Relaxed point defects in InGa5Al2N8 (I-4m2)

Each is one defect in a periodic cell, named by the atoms that it adds and removes. Nearby atoms may have rearranged, and its site needn't be the most stable one. Unless it was free, the lattice is the bulk crystal's, which may come from another functional.

One Al vacancy (Al11Ga30In6N48, charge -2, atomic moments summing to 0.7 μB), loosely relaxed in r2SCAN+rVV10:
95
Lattice="-6.3959 0 -9.0384 -3.1979 9.5938 -4.5192 9.5938 3.1979 -4.5192" pbc="T T T"
Ga -1.597 11.218 -15.818
N -0.014 8.026 -14.676
N -0.003 11.152 -14.655
N -3.19 11.316 -14.713
In 3.198 3.381 -13.553
In -3.204 9.582 -13.554
Al 0.007 9.579 -13.554
Ga 0.029 6.394 -13.527
In 3.198 9.425 -13.547
Al -6.409 9.606 -13.543
N -4.759 6.404 -12.48
N -1.681 6.391 -12.455
N 1.475 3.212 -12.379
N -7.871 9.596 -12.377
N -4.932 9.58 -12.383
N -1.47 9.582 -12.394
N 1.469 9.575 -12.388
N 1.449 6.395 -12.313
Ga -1.591 1.619 -11.283
Ga -4.765 4.764 -11.339
Ga -1.591 4.798 -11.286
Ga 1.577 4.834 -11.293
Ga -7.99 7.999 -11.291
Ga -4.817 7.977 -11.288
Ga -1.597 7.984 -11.294
Ga 1.575 7.957 -11.298
Ga -1.586 11.174 -11.294
Ga 1.613 11.164 -11.312
N -6.399 4.716 -10.414
N -0.025 4.638 -10.165
N -6.404 8.043 -10.178
N -0.03 8.146 -10.177
N 0.018 11.056 -10.218
N -3.187 1.572 -10.139
N -3.198 4.828 -10.138
N 3.192 4.824 -10.122
N -3.208 7.949 -10.141
N 3.187 7.973 -10.123
N 3.197 11.234 -10.135
In -0.02 6.396 -9.053
Ga -3.23 3.2 -8.984
Al 0.003 3.185 -9.018
Ga 3.202 3.198 -9.036
Al -3.212 6.388 -9.022
Al 3.187 6.399 -9.042
Al -6.391 9.535 -9.036
Ga -3.199 9.585 -9.027
Al -0.002 9.602 -9.038
Ga 3.196 9.597 -9.035
Al 6.394 9.65 -9.033
N -1.526 3.188 -7.903
N 1.576 3.188 -7.919
N 4.836 3.182 -7.929
N -4.675 6.395 -7.855
N -1.74 6.408 -7.857
N 1.713 6.401 -7.876
N 4.666 6.398 -7.887
N -4.84 9.564 -7.941
N -1.553 9.593 -7.942
N 1.56 9.61 -7.925
N 4.829 9.61 -7.925
N -4.647 3.201 -7.764
Ga -4.785 1.623 -6.77
Ga -1.61 1.582 -6.765
Ga -4.788 4.777 -6.768
Ga -1.614 4.806 -6.77
Ga 1.602 4.806 -6.784
Ga 4.81 4.806 -6.798
Ga -4.784 7.991 -6.765
Ga -1.62 8.013 -6.765
Ga 1.591 7.997 -6.785
Ga 4.793 7.991 -6.793
N -3.18 1.403 -5.656
N 3.208 4.937 -5.712
N -3.181 4.986 -5.652
N 3.192 7.868 -5.706
N 0.012 1.62 -5.623
N 0.007 4.767 -5.628
N 6.394 4.763 -5.639
N -3.201 7.946 -5.65
N -0.003 8.042 -5.623
In -3.228 3.194 -4.591
In 3.242 3.203 -4.558
Al 0.005 3.195 -4.526
Al 6.416 3.213 -4.513
Ga -0.01 6.401 -4.518
Al 3.194 6.4 -4.542
N -1.504 3.193 -3.425
N 1.513 3.197 -3.418
N 4.941 3.204 -3.352
N -1.644 6.416 -3.419
Ga -1.606 1.621 -2.302
Ga 1.615 1.635 -2.283
Ga -1.633 4.76 -2.308
N 0.001 1.719 -1.345

One In vacancy (Al12Ga30In5N48, charge -3), loosely relaxed in r2SCAN+rVV10:
95
Lattice="-6.3959 0 -9.0384 -3.1979 9.5938 -4.5192 9.5938 3.1979 -4.5192" pbc="T T T"
Ga -1.557 11.272 -15.91
N -0.002 8.031 -14.663
N 0.002 11.15 -14.67
N -3.175 11.325 -14.739
Ga 0.015 6.386 -13.563
In -3.198 9.605 -13.58
Al 0.004 9.604 -13.567
Al -6.463 9.597 -13.544
N -4.759 6.395 -12.452
N -1.634 6.399 -12.454
N 1.634 6.41 -12.452
N 1.516 3.2 -12.447
N -7.897 9.593 -12.445
N -4.918 9.595 -12.407
N -1.469 9.593 -12.398
N 1.464 9.597 -12.391
Ga 1.643 4.724 -11.389
Ga -8.021 8.072 -11.383
Ga -1.581 1.614 -11.3
Ga -4.808 4.78 -11.291
Ga -1.57 4.784 -11.301
Ga -4.82 8.012 -11.3
Ga -1.597 8.003 -11.298
Ga 1.596 7.993 -11.307
Ga -1.597 11.188 -11.3
Ga 1.604 11.189 -11.295
N -3.177 1.568 -10.155
N -6.395 4.67 -10.194
N 0.023 4.673 -10.216
N -6.408 8.125 -10.208
N 0 8.129 -10.205
N -0.003 11.061 -10.21
N -3.188 4.839 -10.146
N 3.202 4.838 -10.148
N -3.199 7.962 -10.147
N 3.195 7.959 -10.145
N 3.185 11.229 -10.149
Al -6.392 3.13 -9.059
Al 0.01 3.202 -9.064
Ga 3.204 3.197 -9.069
Ga -3.205 3.19 -9.04
In -6.392 6.405 -9.039
Al -3.199 6.404 -9.018
In -0.005 6.389 -9.042
Al 3.202 6.386 -9.049
Ga -3.201 9.596 -9.015
Al -0.008 9.596 -9.033
Ga 3.21 9.604 -9.044
N -4.827 3.212 -7.93
N -1.553 3.204 -7.938
N 1.567 3.198 -7.936
N 4.828 3.198 -7.935
N -4.671 6.41 -7.867
N -1.723 6.413 -7.866
N 1.732 6.395 -7.876
N 4.662 6.393 -7.872
N -4.84 9.595 -7.935
N -1.557 9.596 -7.935
N 1.566 9.592 -7.937
N 4.83 9.581 -7.931
Ga -4.824 1.523 -6.866
Ga -1.619 1.589 -6.785
Ga -4.782 4.808 -6.784
Ga -1.615 4.819 -6.776
Ga 1.603 4.801 -6.779
Ga 4.802 4.8 -6.777
Ga 1.595 7.99 -6.776
Ga 4.796 7.997 -6.79
Ga -4.723 8.027 -6.7
Ga -1.676 8.034 -6.694
N -3.208 1.469 -5.696
N -3.199 4.927 -5.671
N 3.195 4.922 -5.683
N 3.201 7.858 -5.689
N -0.001 1.636 -5.627
N 0.001 4.759 -5.625
N 6.385 4.764 -5.633
N -3.201 7.903 -5.639
N 0.014 8.029 -5.63
Al -3.193 0.002 -4.53
In -3.195 3.187 -4.522
Al -0.003 3.194 -4.498
In 3.197 3.188 -4.504
Al 6.476 3.201 -4.506
Ga -0.014 6.408 -4.516
Al 3.198 6.394 -4.523
Al -3.197 6.468 -4.538
N 4.936 3.201 -3.369
N -1.632 6.383 -3.409
N -1.475 3.186 -3.35
N 1.472 3.19 -3.348
Ga -1.584 4.787 -2.265
Ga -1.521 1.569 -2.182
Ga 1.527 1.567 -2.176
N 0.002 1.695 -1.121

One In vacancy (Al12Ga30In5N48, charge -2, atomic moments summing to 0.7 μB), loosely relaxed in r2SCAN+rVV10:
95
Lattice="-6.3959 0 -9.0384 -3.1979 9.5938 -4.5192 9.5938 3.1979 -4.5192" pbc="T T T"
Ga -1.551 11.271 -15.921
N -3.164 11.332 -14.754
N -0.005 8.031 -14.664
N 0.001 11.155 -14.679
Ga 0.006 6.393 -13.557
Al -6.432 9.596 -13.572
In -3.196 9.609 -13.591
Al 0 9.606 -13.57
Al 3.203 6.361 -13.54
N 1.521 3.219 -12.465
N -4.762 6.387 -12.451
N -1.639 6.4 -12.453
N 1.63 6.416 -12.449
N -7.874 9.608 -12.445
N -4.923 9.593 -12.411
N -1.474 9.593 -12.401
N 1.463 9.599 -12.396
Ga 1.637 4.742 -11.379
Ga -8.033 8.051 -11.381
Ga -1.573 1.613 -11.31
Ga -4.802 4.78 -11.286
Ga -1.572 4.789 -11.302
Ga -4.817 8.005 -11.307
Ga -1.6 8.003 -11.299
Ga 1.591 8.003 -11.302
Ga -1.6 11.186 -11.302
Ga 1.599 11.189 -11.295
N -3.169 1.572 -10.155
N -6.394 4.659 -10.193
N 0.024 4.674 -10.221
N 3.201 4.84 -10.151
N -6.419 8.127 -10.228
N -0.005 8.13 -10.205
N -0.008 11.06 -10.21
N -3.186 4.841 -10.143
N -3.205 7.962 -10.149
N 3.195 7.962 -10.145
N 3.184 11.231 -10.148
Al 0.016 3.202 -9.068
Ga 3.2 3.198 -9.067
Al -6.4 9.591 -9.05
Ga -3.193 3.197 -9.039
In -6.391 6.409 -9.039
Al -3.197 6.406 -9.017
In -0.004 6.391 -9.044
Al 3.2 6.391 -9.047
Ga -3.203 9.59 -9.019
Al -0.007 9.595 -9.035
Ga 3.208 9.605 -9.042
N -4.818 3.22 -7.927
N -1.547 3.202 -7.94
N 1.568 3.196 -7.936
N 4.824 3.197 -7.937
N -4.669 6.419 -7.861
N -1.722 6.407 -7.864
N 1.731 6.391 -7.875
N 4.663 6.392 -7.872
N -4.843 9.589 -7.933
N -1.561 9.589 -7.932
N 1.565 9.591 -7.937
N 4.833 9.584 -7.935
Ga -4.825 1.557 -6.846
Ga -1.613 1.59 -6.79
Ga -4.782 4.817 -6.773
Ga -1.61 4.812 -6.773
Ga 1.6 4.798 -6.779
Ga 4.792 4.798 -6.777
Ga 1.598 7.987 -6.781
Ga 4.792 7.997 -6.791
Ga 8.036 4.748 -6.705
Ga -4.73 8.028 -6.693
Ga -1.661 8.019 -6.704
N -3.208 1.463 -5.703
N -3.192 4.923 -5.666
N 3.19 4.916 -5.68
N 3.2 7.856 -5.69
N -0.005 1.63 -5.625
N 0.001 4.748 -5.616
N 6.377 4.768 -5.629
N -3.19 7.912 -5.628
N 0.016 8.023 -5.631
In -3.192 3.181 -4.517
Al -0.003 3.183 -4.494
In 3.194 3.184 -4.5
Al 6.459 3.203 -4.515
Ga -0.01 6.399 -4.518
Al 3.195 6.392 -4.524
Al -3.196 6.457 -4.533
N 4.937 3.204 -3.369
N -1.631 6.377 -3.409
N -1.468 3.166 -3.326
N 1.464 3.176 -3.328
Ga -1.591 4.784 -2.257
Ga 1.563 1.554 -2.191
N 0.006 1.722 -1.123

One interstitial N atom (Al12Ga30In6N49, charge +1, atomic moments summing to 1.5 μB), loosely relaxed in r2SCAN+rVV10:
97
Lattice="-6.3959 0 -9.0384 -3.1979 9.5938 -4.5192 9.5938 3.1979 -4.5192" pbc="T T T"
Ga -1.536 11.172 -15.859
Ga -4.759 11.196 -15.819
N -3.123 11.259 -14.787
N 0.005 8.024 -14.663
N 0.044 11.147 -14.673
Ga -0.012 6.39 -13.555
Al 3.137 6.401 -13.566
In -3.164 9.563 -13.575
Al 0.023 9.587 -13.553
Al -6.368 9.593 -13.542
N -4.751 6.373 -12.473
N 1.499 3.199 -12.388
N -1.633 6.383 -12.439
N 1.609 6.399 -12.444
N -4.891 9.499 -12.398
N -7.835 9.596 -12.39
N -1.45 9.582 -12.391
N 1.482 9.587 -12.38
Ga -4.831 4.797 -11.336
Ga -1.585 4.778 -11.291
Ga 1.625 4.8 -11.31
Ga -4.776 7.927 -11.291
Ga -7.946 7.997 -11.3
Ga -1.577 7.99 -11.293
Ga 1.588 7.998 -11.284
Ga 4.776 8.008 -11.278
Ga -1.536 11.165 -11.291
Ga 1.627 11.176 -11.286
N 0.022 4.644 -10.196
N -6.4 4.665 -10.214
N -3.229 4.869 -10.183
N -6.361 8.11 -10.198
N 0.002 8.11 -10.188
N 0.04 11.046 -10.194
N -3.181 1.578 -10.133
N 3.229 4.828 -10.146
N -3.18 7.95 -10.14
N 3.188 7.953 -10.129
N 3.222 11.221 -10.128
Al 0.289 3.126 -9.18
Ga -3.462 3.243 -9.175
In -6.37 0.018 -9.036
Ga 3.299 3.189 -9.049
In -6.389 6.381 -9.028
Al -3.198 6.406 -9.026
In 0.009 6.376 -9.027
Al 3.21 6.387 -9.027
Al -6.363 9.568 -9.023
Ga -3.149 9.554 -8.994
Al 0.027 9.584 -9.033
Ga 3.204 9.587 -9.024
Al 6.387 9.624 -9.001
N -1.082 2.729 -7.94
N -4.922 3.204 -7.919
N 1.686 3.176 -7.933
N 4.888 3.184 -7.921
N -2.043 3.603 -7.869
N -4.657 6.387 -7.86
N 1.738 6.381 -7.868
N 4.684 6.378 -7.876
N -1.725 6.479 -7.866
N -4.8 9.581 -7.922
N -1.527 9.607 -7.915
N 1.575 9.586 -7.915
N 4.841 9.576 -7.926
Ga -4.77 1.59 -6.786
Ga 1.634 4.788 -6.788
Ga 4.81 4.792 -6.777
Ga -4.772 7.981 -6.758
Ga -1.579 8.048 -6.753
Ga 1.624 7.977 -6.778
Ga 4.805 7.97 -6.782
Ga -1.516 1.311 -6.627
Ga -1.655 5.063 -6.613
N -3.164 1.448 -5.688
N 3.214 4.907 -5.685
N 3.215 7.836 -5.694
N -3.175 7.874 -5.67
N 0.072 1.591 -5.576
N -0.002 4.757 -5.641
N 6.408 4.754 -5.621
N -3.257 4.963 -5.618
N 0.022 8.039 -5.62
In -3.184 3.188 -4.526
Al 0.007 3.187 -4.515
In 3.222 3.183 -4.517
Al 6.418 3.194 -4.506
Ga 0.02 6.412 -4.514
Al 3.215 6.376 -4.529
N -1.46 3.191 -3.359
N 1.48 3.197 -3.364
N -1.617 6.395 -3.415
N 4.946 3.194 -3.343
Ga -1.587 1.599 -2.259
Ga 1.593 1.61 -2.273
Ga -1.598 4.788 -2.265
N 0.009 1.739 -1.17

One interstitial N atom (Al12Ga30In6N49, charge +3), loosely relaxed in r2SCAN+rVV10:
97
Lattice="-6.3959 0 -9.0384 -3.1979 9.5938 -4.5192 9.5938 3.1979 -4.5192" pbc="T T T"
Ga -1.526 11.165 -15.872
N -3.154 11.268 -14.77
N 0.005 8.028 -14.663
N 0.029 11.15 -14.665
Ga -0.008 6.395 -13.561
Al 3.132 6.401 -13.576
In -3.16 9.558 -13.571
Al -6.39 9.592 -13.547
Al 0.023 9.582 -13.547
In 3.201 9.579 -13.538
Al 3.201 12.747 -13.502
N -4.739 6.384 -12.46
N 1.622 6.411 -12.453
N 1.496 3.197 -12.38
N -1.629 6.387 -12.442
N -4.897 9.539 -12.4
N -7.844 9.59 -12.389
N -1.455 9.583 -12.389
N 1.48 9.591 -12.378
Ga -4.84 4.798 -11.347
Ga -1.565 4.781 -11.324
Ga 1.645 4.824 -11.341
Ga -4.779 7.918 -11.273
Ga -7.955 7.996 -11.294
Ga -1.567 7.988 -11.297
Ga 1.595 8.006 -11.287
Ga 4.777 8.019 -11.283
Ga -1.537 11.154 -11.298
Ga 1.618 11.166 -11.272
N -3.189 1.562 -10.156
N -6.388 4.667 -10.214
N 0.034 4.672 -10.224
N -3.196 4.851 -10.171
N -6.366 8.115 -10.195
N 0.006 8.114 -10.196
N 0.02 11.05 -10.194
N 3.224 4.827 -10.145
N -3.177 7.945 -10.139
N 3.2 7.95 -10.138
N 3.219 11.22 -10.127
Ga -3.591 3.211 -9.307
Al 0.446 3.166 -9.314
In -6.377 0.006 -9.041
Ga 3.313 3.191 -9.049
Al -3.199 6.402 -9.021
In 0.033 6.392 -9.045
Al 3.215 6.393 -9.028
In 6.398 6.377 -9.01
Ga -3.162 9.53 -8.978
Al 0.033 9.583 -9.045
Ga 3.201 9.584 -9.036
Al 6.383 9.624 -8.989
N -1.105 2.767 -7.96
N -4.88 3.197 -7.918
N 1.648 3.188 -7.922
N 4.863 3.18 -7.895
N -1.932 3.56 -7.913
N -4.653 6.386 -7.863
N -1.705 6.443 -7.874
N 1.741 6.39 -7.872
N 4.674 6.378 -7.864
N -4.81 9.581 -7.916
N -1.533 9.596 -7.933
N 1.576 9.586 -7.92
N 4.833 9.568 -7.924
Ga -4.785 1.57 -6.781
Ga 1.646 4.817 -6.785
Ga 4.804 4.797 -6.76
Ga 7.999 4.798 -6.768
Ga -4.782 7.975 -6.756
Ga 1.63 7.983 -6.783
Ga 4.802 7.964 -6.772
Ga 7.994 7.983 -6.775
Ga -1.576 8.058 -6.751
Ga 1.626 11.196 -6.808
Ga -1.565 1.167 -6.482
Ga -1.607 5.201 -6.49
N 3.207 4.912 -5.678
N 3.208 7.844 -5.689
N -3.171 7.857 -5.68
N -3.204 1.44 -5.649
N 0.044 1.609 -5.598
N 0.018 4.768 -5.621
N 6.406 4.757 -5.617
N -3.236 4.933 -5.631
N 0.026 8.039 -5.619
Al 0.002 3.196 -4.499
In 3.222 3.186 -4.525
Al 6.418 3.194 -4.511
Ga 0.029 6.438 -4.481
Al 3.225 6.382 -4.532
N 1.484 3.194 -3.367
N 4.945 3.192 -3.351
N -1.62 6.394 -3.408
N -1.459 3.191 -3.35
Ga 1.567 1.592 -2.299
N 0.011 1.731 -1.169

One interstitial N atom (Al12Ga30In6N49, charge -1), loosely relaxed in r2SCAN+rVV10:
97
Lattice="-6.3959 0 -9.0384 -3.1979 9.5938 -4.5192 9.5938 3.1979 -4.5192" pbc="T T T"
Ga -1.598 11.212 -15.795
N 0.01 8.039 -14.656
N 0.021 11.162 -14.656
N -3.191 11.346 -14.701
Al -3.177 6.413 -13.551
Al 3.173 6.393 -13.575
In -9.579 9.589 -13.557
Ga 0.003 6.402 -13.546
Al -6.385 9.594 -13.536
In -3.202 9.625 -13.526
Al 0.01 9.603 -13.538
Al 3.205 12.745 -13.519
N -4.752 6.407 -12.47
N 1.642 6.412 -12.459
N 1.493 3.203 -12.384
N -1.618 6.411 -12.44
N -4.932 9.515 -12.366
N -7.856 9.583 -12.381
N -1.459 9.608 -12.376
N 1.483 9.594 -12.376
Ga -4.835 4.81 -11.36
Ga -1.587 1.625 -11.268
Ga -1.575 4.797 -11.26
Ga 1.636 4.811 -11.303
Ga -4.781 7.943 -11.273
Ga -7.971 7.988 -11.286
Ga -1.577 8.011 -11.281
Ga 1.603 8 -11.282
Ga 1.602 11.184 -11.274
N -3.227 1.538 -10.159
N -6.4 4.656 -10.224
N 0.075 4.701 -10.238
N -3.269 4.897 -10.242
N -6.381 8.092 -10.182
N 0.018 8.132 -10.188
N 0.018 11.066 -10.187
N 3.236 4.843 -10.142
N -3.178 7.938 -10.127
N 3.216 7.962 -10.136
N 3.213 11.226 -10.124
Ga -3.372 3.23 -9.185
Al -0.005 3.238 -8.993
Ga 3.239 3.211 -9.027
In -6.383 6.36 -9.024
Al -3.167 6.368 -9.02
In 0.006 6.387 -9.022
Al 3.216 6.399 -9.022
Ga -3.146 9.529 -8.976
Al 0.018 9.599 -9.025
Ga 3.209 9.595 -9.018
N -1.775 3.724 -8.445
N -4.881 3.182 -7.934
N 1.654 3.227 -7.93
N 4.861 3.186 -7.902
N -4.65 6.378 -7.863
N 1.75 6.414 -7.861
N 4.693 6.4 -7.867
N -4.814 9.563 -7.909
N -1.525 9.582 -7.9
N 1.581 9.607 -7.912
N 4.849 9.599 -7.92
N -1.706 6.47 -7.843
N -1.025 2.934 -7.382
Ga -4.774 1.581 -6.779
Ga 1.602 1.62 -6.763
Ga -4.772 4.785 -6.779
Ga -1.57 4.818 -6.781
Ga 1.634 4.813 -6.766
Ga 4.811 4.805 -6.771
Ga -4.776 7.966 -6.756
Ga 1.62 8.001 -6.762
Ga 4.801 7.995 -6.768
Ga -1.571 8.01 -6.747
Ga -1.563 1.376 -6.606
N -3.179 4.917 -5.689
N 3.233 4.943 -5.67
N -3.181 7.856 -5.671
N 3.216 7.887 -5.671
N -3.224 1.404 -5.638
N 0.051 4.81 -5.592
N 6.414 4.763 -5.616
N 0.021 8.048 -5.607
N 0.079 1.537 -5.507
In -3.179 3.177 -4.544
Al 0.007 3.188 -4.548
In 3.213 3.208 -4.51
Al 6.411 3.202 -4.495
Al -3.183 6.386 -4.518
Ga 0.023 6.419 -4.519
N -1.461 3.189 -3.364
N 1.47 3.194 -3.364
N -1.621 6.394 -3.411
N 4.939 3.208 -3.335
Ga -1.587 1.596 -2.267
Ga 1.583 1.597 -2.285
Ga -1.597 4.785 -2.269
N 0.001 1.721 -1.171

One interstitial N atom (Al12Ga30In6N49, charge -3), loosely relaxed in r2SCAN+rVV10:
97
Lattice="-6.3959 0 -9.0384 -3.1979 9.5938 -4.5192 9.5938 3.1979 -4.5192" pbc="T T T"
Ga -1.599 11.2 -15.855
Ga 1.595 8.012 -15.819
N -3.205 11.294 -14.93
N 0.012 8.02 -14.691
N 0.019 11.163 -14.677
Ga -0.017 6.402 -13.555
Al 3.167 6.404 -13.572
Al -6.43 9.574 -13.574
Al 0.038 9.571 -13.563
Al -3.184 6.413 -13.544
In -3.193 9.631 -13.516
N -4.758 6.374 -12.46
N 1.615 6.399 -12.453
N 1.472 3.224 -12.426
N -1.631 6.348 -12.437
N -5.071 9.425 -12.419
N -1.32 9.401 -12.41
N -7.91 9.605 -12.413
N 1.515 9.591 -12.388
Ga -1.675 11.166 -11.358
Ga -4.796 4.812 -11.301
Ga -1.593 4.752 -11.286
Ga 1.587 4.78 -11.283
Ga -7.974 8.021 -11.306
Ga -4.812 7.977 -11.301
Ga -1.572 7.953 -11.285
Ga 1.577 8.002 -11.288
Ga 1.578 11.19 -11.305
Ga 4.79 11.17 -11.276
N -3.217 1.57 -10.154
N 0 4.596 -10.188
N -6.403 4.676 -10.212
N -3.221 4.87 -10.173
N 3.236 4.876 -10.197
N -6.403 8.105 -10.181
N 0.012 8.07 -10.163
N -0.024 11.034 -10.236
N -3.202 7.946 -10.131
N 3.198 7.965 -10.146
N 3.188 11.223 -10.132
Ga -3.25 3.241 -9.06
Ga 3.269 3.249 -9.062
Al -6.36 9.593 -9.056
Al -0.016 9.573 -9.058
In 0.012 6.318 -9.016
In -6.368 6.388 -9.028
Al -3.184 6.395 -9.03
Al 3.201 6.399 -9.036
Ga -3.19 9.573 -8.98
Ga 3.188 9.592 -9.026
Al 0.008 3.053 -8.948
N -4.887 3.215 -7.953
N -1.767 3.391 -7.951
N 1.784 3.406 -7.959
N 1.54 9.585 -7.961
N 4.847 9.577 -7.953
N 4.897 3.201 -7.935
N -4.648 6.386 -7.858
N -1.727 6.439 -7.87
N 4.681 6.393 -7.885
N 1.744 6.457 -7.868
N -4.847 9.557 -7.891
N -1.537 9.578 -7.901
N 0.018 1.678 -7.822
Ga -4.763 1.611 -6.814
Ga -1.504 1.581 -6.847
Ga -4.79 4.792 -6.773
Ga -1.633 4.839 -6.777
Ga 4.791 4.802 -6.784
Ga 1.656 4.852 -6.781
Ga -1.596 7.994 -6.78
Ga 1.61 8.023 -6.768
Ga 4.785 7.991 -6.777
Ga 1.587 11.197 -6.827
N -3.169 1.45 -5.724
N -3.217 4.943 -5.657
N 3.23 4.957 -5.659
N -3.198 7.862 -5.683
N 3.203 7.872 -5.679
N -0.015 8.019 -5.65
N 0.007 4.769 -5.625
N 6.396 4.764 -5.629
N -0.012 1.625 -5.298
In -3.179 3.173 -4.555
In 3.148 3.182 -4.573
Al -0.002 3.215 -4.453
Al 6.376 3.202 -4.512
Al -3.194 6.4 -4.515
Ga 0.017 6.407 -4.531
N 4.878 3.207 -3.4
N -1.623 6.413 -3.42
N -1.5 3.234 -3.323
N 1.487 3.232 -3.316
Ga -1.605 1.609 -2.28
Ga 1.592 1.613 -2.277
N -0.012 1.747 -1.19
In -0.018 0.018 -0.032

One interstitial N atom (Al12Ga30In6N49, charge +2, atomic moments summing to 0.7 μB), loosely relaxed in r2SCAN+rVV10:
97
Lattice="-6.3959 0 -9.0384 -3.1979 9.5938 -4.5192 9.5938 3.1979 -4.5192" pbc="T T T"
Ga -1.542 11.169 -15.85
N -3.152 11.272 -14.754
N 0.01 8.023 -14.662
N 0.036 11.149 -14.668
Ga -0.009 6.391 -13.554
Al 3.125 6.398 -13.569
In -3.158 9.552 -13.568
Al 0.025 9.584 -13.55
Al -6.381 9.581 -13.545
N -4.741 6.37 -12.463
N 1.493 3.193 -12.376
N -1.627 6.382 -12.432
N 1.613 6.4 -12.44
N -4.896 9.493 -12.406
N -7.844 9.586 -12.391
N -1.449 9.582 -12.39
N 1.484 9.591 -12.38
Ga -4.837 4.792 -11.339
Ga -1.568 4.775 -11.299
Ga 1.631 4.805 -11.317
Ga -4.778 7.917 -11.282
Ga -7.952 7.992 -11.295
Ga -1.571 7.991 -11.293
Ga 1.592 8.005 -11.286
Ga 4.776 8.015 -11.287
Ga -1.531 11.16 -11.297
Ga 1.625 11.176 -11.284
N -6.396 4.663 -10.213
N 0.031 4.654 -10.195
N -3.207 4.846 -10.162
N -6.364 8.109 -10.198
N 0.007 8.117 -10.19
N 0.033 11.054 -10.195
N -3.193 1.568 -10.138
N 3.228 4.827 -10.145
N -3.178 7.946 -10.14
N 3.198 7.953 -10.136
N 3.22 11.223 -10.129
Ga -3.546 3.214 -9.232
Al 0.349 3.153 -9.2
In -6.378 0.009 -9.036
Ga 3.307 3.19 -9.046
In -6.389 6.381 -9.028
Al -3.198 6.408 -9.021
In 0.024 6.391 -9.034
Al 3.217 6.391 -9.03
Ga -3.161 9.55 -8.997
Al -6.373 9.56 -9.011
Al 0.03 9.59 -9.038
Ga 3.201 9.588 -9.033
Al 6.388 9.624 -8.997
N -1.109 2.76 -7.953
N -4.915 3.195 -7.919
N 1.685 3.186 -7.92
N 4.882 3.188 -7.914
N -2.002 3.586 -7.886
N -4.657 6.388 -7.863
N 1.745 6.387 -7.872
N 4.688 6.379 -7.877
N -1.713 6.48 -7.872
N -4.804 9.584 -7.922
N -1.536 9.609 -7.929
N 1.576 9.587 -7.914
N 4.834 9.574 -7.923
Ga -4.783 1.571 -6.784
Ga 1.649 4.807 -6.786
Ga 4.815 4.798 -6.771
Ga -4.777 7.981 -6.76
Ga 1.63 7.98 -6.78
Ga 4.811 7.964 -6.777
Ga -1.581 8.062 -6.754
Ga 1.627 11.197 -6.788
Ga -1.545 1.247 -6.599
Ga -1.621 5.15 -6.568
N -3.177 1.444 -5.686
N 3.219 4.91 -5.683
N 3.217 7.836 -5.693
N -3.176 7.866 -5.675
N 0.049 1.607 -5.606
N 0.005 4.765 -5.64
N 6.411 4.755 -5.617
N -3.234 4.945 -5.639
N 0.023 8.035 -5.623
In -3.18 3.179 -4.52
Al 0.003 3.193 -4.512
In 3.226 3.189 -4.517
Al 6.417 3.194 -4.506
Ga 0.028 6.421 -4.498
Al 3.227 6.375 -4.527
N -1.46 3.191 -3.357
N 1.481 3.195 -3.369
N -1.617 6.393 -3.414
N 4.946 3.191 -3.341
Ga -1.592 1.6 -2.256
Ga 1.575 1.602 -2.288
Ga -1.598 4.786 -2.262
N 0.006 1.731 -1.167

One interstitial N atom (Al12Ga30In6N49, charge -2, atomic moments summing to 0.8 μB), loosely relaxed in r2SCAN+rVV10:
97
Lattice="-6.3959 0 -9.0384 -3.1979 9.5938 -4.5192 9.5938 3.1979 -4.5192" pbc="T T T"
Ga -1.603 11.192 -15.826
N -3.209 11.281 -14.848
N 0.014 8.012 -14.693
N 0.014 11.159 -14.664
Ga -0.012 6.393 -13.557
Al 3.17 6.403 -13.569
Al -6.432 9.578 -13.576
Al 0.042 9.562 -13.57
Al -3.183 6.396 -13.544
In -3.186 9.572 -13.523
N -4.76 6.379 -12.462
N 1.464 3.204 -12.401
N -1.629 6.35 -12.438
N 1.617 6.392 -12.45
N -5.04 9.449 -12.433
N -1.343 9.417 -12.42
N -7.903 9.602 -12.409
N 1.509 9.584 -12.392
Ga -1.619 11.15 -11.368
Ga -4.797 4.807 -11.304
Ga -1.592 4.753 -11.284
Ga 1.585 4.777 -11.281
Ga -1.569 7.949 -11.286
Ga -7.983 8.019 -11.301
Ga -4.813 7.978 -11.304
Ga 1.584 7.997 -11.289
Ga 1.594 11.184 -11.309
Ga 4.796 11.183 -11.287
N -0.001 4.604 -10.185
N -6.4 4.672 -10.214
N -3.218 4.869 -10.168
N 3.225 4.861 -10.182
N -6.401 8.11 -10.192
N 0.012 8.078 -10.17
N -0.004 11.03 -10.235
N -3.219 1.575 -10.145
N -3.201 7.96 -10.143
N 3.198 7.965 -10.143
N 3.194 11.224 -10.136
Ga -3.246 3.245 -9.051
Al -6.367 9.594 -9.059
Al -0.009 9.575 -9.054
Ga 3.251 3.238 -9.047
In 0.009 6.33 -9.018
In -6.37 6.388 -9.036
Al -3.189 6.407 -9.035
Al 3.203 6.398 -9.037
Ga -3.191 9.598 -9.014
Ga 3.191 9.593 -9.028
Al 6.393 9.607 -9.032
Al 0.001 3.098 -8.95
N -4.881 3.217 -7.946
N 4.887 3.197 -7.937
N -1.746 3.385 -7.934
N 1.748 3.379 -7.926
N -4.652 6.394 -7.864
N -1.732 6.446 -7.874
N 1.744 6.447 -7.871
N 4.683 6.386 -7.888
N -4.837 9.576 -7.913
N -1.549 9.597 -7.917
N 1.546 9.592 -7.949
N 4.839 9.584 -7.939
N 0.012 1.677 -7.831
Ga -1.557 1.586 -6.855
Ga -4.777 1.609 -6.811
Ga -4.793 4.802 -6.773
Ga 4.797 4.798 -6.784
Ga -1.638 4.857 -6.77
Ga 1.652 4.857 -6.767
Ga -1.606 8.007 -6.786
Ga 1.605 8.015 -6.775
Ga 4.792 7.98 -6.786
Ga 1.585 11.192 -6.798
N -3.182 1.453 -5.723
N -3.221 4.95 -5.655
N 3.235 4.942 -5.658
N -3.201 7.87 -5.684
N 3.204 7.85 -5.69
N -0.018 8.028 -5.653
N 0.004 4.783 -5.627
N 6.399 4.756 -5.627
N 0.005 1.655 -5.403
In -3.179 3.178 -4.556
In 3.166 3.172 -4.561
Al 0.004 3.228 -4.477
Al 6.381 3.196 -4.509
In 9.568 3.214 -4.537
Ga 0.008 6.415 -4.529
N 4.893 3.191 -3.379
N -1.629 6.413 -3.416
N -1.486 3.223 -3.34
N 1.484 3.225 -3.33
Ga -1.603 1.61 -2.276
Ga 1.589 1.619 -2.27
Ga -1.596 4.805 -2.269
N -0.013 1.742 -1.182
